Relaxed structures from a DFT study of O on P's site next to Zn on Ga's site in GaP (F-43m)

They can include metastable forms and reference structures, such as a clean host or a free molecule. Learned potentials proposed many of the starting structures, and made any amorphous part.

A periodic cell (Ga107OP107Zn, charge -1, net moment 1 μB), relaxed in HSE06:
216
Lattice="0 0 16.3558 0 16.3559 0 -16.3559 0 0" pbc="T T T"
Ga -0.007 0.007 0.002
Ga -13.637 2.731 -0.001
Ga -0.018 5.449 0.02
Ga -10.907 5.457 -0.002
Ga -13.672 8.172 0.042
Ga -2.73 8.164 0.03
Ga -10.91 10.9 0.002
Ga -5.45 10.902 0.002
Ga -13.642 13.625 0.005
Ga -2.726 13.627 0
Ga -0.016 10.847 0.061
P -15.003 1.377 1.366
P -9.548 1.361 1.36
P -4.096 1.36 1.356
P -12.267 4.091 1.359
P -6.824 4.086 1.355
P -1.395 4.098 1.366
P -15.049 6.813 1.427
P -9.542 6.817 1.361
P -4.108 6.801 1.36
P -12.275 9.539 1.369
P -6.818 9.539 1.357
P -15.001 12.258 1.372
P -9.545 12.266 1.363
P -4.082 12.265 1.36
P -12.277 14.995 1.364
P -6.817 14.987 1.361
P -1.364 14.994 1.363
P -1.359 9.457 1.46
Ga -13.64 0.01 2.725
Ga -2.729 0.005 2.723
Ga -10.907 2.73 2.725
Ga -5.461 2.723 2.72
Ga -0.018 2.752 2.718
Ga -13.63 5.453 2.721
Ga -8.172 5.458 2.727
Ga -10.903 8.18 2.729
Ga -5.435 8.194 2.726
Ga -13.642 10.895 2.735
Ga -8.17 10.905 2.723
Ga -2.748 10.881 2.738
Ga -10.911 13.628 2.726
Ga -5.448 13.622 2.725
Ga -0.01 13.624 2.734
Ga -8.185 16.348 2.723
Ga -2.714 5.497 2.771
Ga -0.06 8.064 2.947
P -12.291 1.389 4.089
P -6.826 1.355 4.083
P -1.369 1.375 4.083
P -9.542 4.092 4.085
P -4.111 4.089 4.07
P -15.049 4.159 4.081
P -12.27 6.823 4.091
P -6.806 6.815 4.083
P -14.992 9.547 4.12
P -9.537 9.544 4.088
P -4.02 9.467 4.086
P -6.793 12.248 4.092
P -12.272 12.266 4.091
P -1.361 12.254 4.091
P -14.997 14.998 4.087
P -9.549 14.991 4.09
P -4.087 14.992 4.086
O -0.946 7.038 4.307
Ga -0.061 5.677 5.332
Zn -2.517 8.059 5.327
Ga -10.915 0.016 5.445
Ga -5.446 0.008 5.445
Ga -0.008 0.01 5.444
Ga -8.179 2.727 5.448
Ga -13.672 2.774 5.44
Ga -2.731 2.76 5.433
Ga -10.903 5.46 5.448
Ga -8.165 8.176 5.445
Ga -5.394 10.846 5.417
Ga -8.162 13.625 5.443
Ga -2.722 13.621 5.447
Ga -5.437 5.456 5.462
Ga -13.613 8.202 5.471
Ga -16.35 10.911 5.491
Ga -10.894 10.912 5.451
Ga -13.626 13.642 5.452
P -1.361 4.192 6.725
P -4.021 6.816 6.733
P -15.004 1.383 6.803
P -9.545 1.367 6.811
P -4.082 1.379 6.804
P -12.275 4.101 6.808
P -6.819 4.088 6.808
P -9.537 6.819 6.812
P -14.992 6.851 6.815
P -6.795 9.534 6.803
P -1.342 9.522 6.789
P -12.248 9.559 6.827
P -4.079 12.249 6.803
P -14.978 12.29 6.823
P -9.53 12.272 6.814
P -12.267 15.007 6.814
P -6.806 14.995 6.809
P -1.364 14.997 6.81
Ga -0.017 2.793 8.115
Ga -5.394 8.148 8.114
Ga -2.693 10.875 8.144
Ga -13.638 0.017 8.17
Ga -8.176 0.001 8.169
Ga -2.725 0.011 8.167
Ga -10.91 2.734 8.169
Ga -5.451 2.733 8.171
Ga -13.642 5.467 8.163
Ga -8.171 5.454 8.173
Ga -2.749 5.47 8.15
Ga -16.351 8.222 8.178
Ga -10.894 8.183 8.181
Ga -13.626 10.916 8.184
Ga -8.159 10.897 8.166
Ga -10.9 13.636 8.173
Ga -5.439 13.619 8.161
Ga 0 13.637 8.18
P -12.271 1.372 9.537
P -6.815 1.365 9.533
P -1.358 1.398 9.507
P -15.002 4.103 9.527
P -9.546 4.095 9.535
P -4.083 4.091 9.534
P -12.272 6.823 9.534
P -6.793 6.823 9.516
P -1.362 6.823 9.522
P -9.53 9.545 9.541
P -4.079 9.534 9.517
P -12.261 12.277 9.545
P -6.807 12.267 9.535
P -1.363 12.264 9.532
P -14.994 15.006 9.54
P -9.538 14.998 9.538
P -4.084 14.993 9.53
P -14.978 9.554 9.557
Ga -10.907 0.005 10.898
Ga -0.007 0.021 10.889
Ga -13.642 2.736 10.893
Ga -8.18 2.729 10.895
Ga -2.726 2.731 10.895
Ga -10.912 5.457 10.897
Ga -5.449 5.456 10.891
Ga -0.01 5.467 10.892
Ga -13.627 8.184 10.91
Ga -8.162 8.174 10.893
Ga -2.722 8.179 10.89
Ga -10.9 10.905 10.905
Ga -5.439 10.893 10.887
Ga 0 10.911 10.906
Ga -13.633 13.637 10.905
Ga -8.174 13.628 10.897
Ga -2.721 13.626 10.894
Ga -5.451 16.354 10.893
P -14.999 1.373 12.264
P -9.544 1.367 12.262
P -4.088 1.361 12.257
P -12.277 4.096 12.263
P -6.817 4.092 12.256
P -1.364 4.095 12.262
P -14.997 6.819 12.266
P -9.549 6.821 12.259
P -4.087 6.818 12.261
P -12.266 9.545 12.275
P -6.806 9.54 12.263
P -1.364 9.542 12.265
P -14.994 12.272 12.274
P -9.538 12.269 12.266
P -4.084 12.261 12.261
P -12.268 14.998 12.267
P -6.814 14.993 12.261
P -1.36 14.992 12.26
Ga -13.638 0.003 13.627
Ga -8.18 0 13.624
Ga -10.912 2.729 13.623
Ga -5.454 2.726 13.62
Ga -0.007 2.734 13.631
Ga -13.64 5.457 13.635
Ga -8.185 5.454 13.618
Ga -2.728 5.455 13.629
Ga -10.914 8.177 13.64
Ga -5.445 8.177 13.633
Ga -0.008 8.176 13.634
Ga -13.638 10.902 13.641
Ga -8.175 10.9 13.626
Ga -2.725 10.899 13.636
Ga -10.907 13.63 13.629
Ga -5.45 13.624 13.622
Ga -0.006 13.621 13.645
Ga -2.727 16.352 13.621
P -12.274 1.366 14.99
P -6.818 1.362 14.987
P -1.369 1.361 14.985
P -15.003 4.097 15.001
P -9.548 4.092 14.985
P -4.095 4.088 14.985
P -12.291 6.821 15.013
P -6.825 6.814 14.981
P -1.368 6.815 14.999
P -15.004 9.535 15.007
P -9.544 9.542 14.992
P -4.081 9.535 15.004
P -1.358 12.239 15.022
P -12.271 12.269 14.996
P -6.814 12.264 14.989
P -14.998 14.996 14.997
P -9.544 14.994 14.991
P -4.088 14.988 14.985
Ga -5.46 5.451 16.349
Ga -10.912 -0.001 16.353
Ga -8.185 2.726 16.35
Ga -2.733 2.728 16.353
Ga -8.178 8.179 16.352
Ga -8.18 13.626 16.353
Ga -5.454 16.351 16.35
